Relaxed crystal structures

Cu2ZnB2O6 (P21/c), relaxed in r2SCAN+U:
{"group": "P2_1/c", "cell": {"a": 3.252, "b": 14.861, "c": 9.166, "beta": 94.71}, "sites": [["Cu", "4e", 0.1663, 0.2406, 0.1216], ["Cu", "4e", 0.1948, 0.0432, 0.6368], ["Zn", "4e", 0.2857, 0.6381, 0.6323], ["B", "4e", 0.3161, 0.6522, 0.0952], ["B", "4e", 0.346, 0.0799, 0.1656], ["O", "4e", 0.1591, 0.1164, 0.0414], ["O", "4e", 0.1788, 0.5733, 0.0361], ["O", "4e", 0.1872, 0.1558, 0.738], ["O", "4e", 0.2761, 0.7333, 0.0281], ["O", "4e", 0.3973, 0.506, 0.7053], ["O", "4e", 0.4842, 0.1519, 0.2627]]}

Li5Mn6O12 (P1), relaxed in r2SCAN+U:
{"group": "P1", "cell": {"a": 6.075, "b": 6.444, "c": 6.423, "alpha": 98, "beta": 104.01, "gamma": 111.34}, "sites": [["Li", "1a", 0, 0, 0], ["Li", "1a", 0.0127, 0.3474, 0.3407], ["Li", "1a", 0.5015, 0.3488, 0.3429], ["Li", "1a", 0.5192, 0.9973, 0.9895], ["Li", "1a", 0.9623, 0.656, 0.6681], ["Mn", "1a", 0.2582, 0.5118, 0.9997], ["Mn", "1a", 0.266, 0.1838, 0.6692], ["Mn", "1a", 0.2706, 0.8468, 0.3364], ["Mn", "1a", 0.7629, 0.84, 0.3439], ["Mn", "1a", 0.7618, 0.1724, 0.6725], ["Mn", "1a", 0.7579, 0.509, 0.0074], ["O", "1a", 0.0902, 0.3873, 0.6801], ["O", "1a", 0.1515, 0.7583, 0.0163], ["O", "1a", 0.1598, 0.093, 0.3532], ["O", "1a", 0.3672, 0.5959, 0.3121], ["O", "1a", 0.3744, 0.2702, 0.9855], ["O", "1a", 0.4267, 0.9714, 0.6579], ["O", "1a", 0.6565, 0.7569, 0.0299], ["O", "1a", 0.6577, 0.4145, 0.687], ["O", "1a", 0.658, 0.0906, 0.3586], ["O", "1a", 0.8646, 0.2583, 0.9873], ["O", "1a", 0.8775, 0.5979, 0.3284], ["O", "1a", 0.8906, 0.9416, 0.6606]]}

NiHfBr6 (P-31c), relaxed in r2SCAN+U:
{"group": "P-31c", "cell": {"a": 6.576, "c": 12.978}, "sites": [["Ni", "2a", 0, 0, 0.25], ["Hf", "2c", "1/3", "2/3", 0.25], ["Br", "12i", 0.0197, 0.329, 0.1348]]}

NiHfBr6 (R3), relaxed in r2SCAN+U:
{"group": "R3", "cell": {"a": 6.576, "c": 19.441}, "sites": [["Ni", "3a", 0, 0, 0], ["Hf", "3a", 0, 0, 0.3332], ["Br", "9b", 0.0196, 0.3286, 0.923], ["Br", "9b", 0.6708, 0.9801, 0.0768]]}
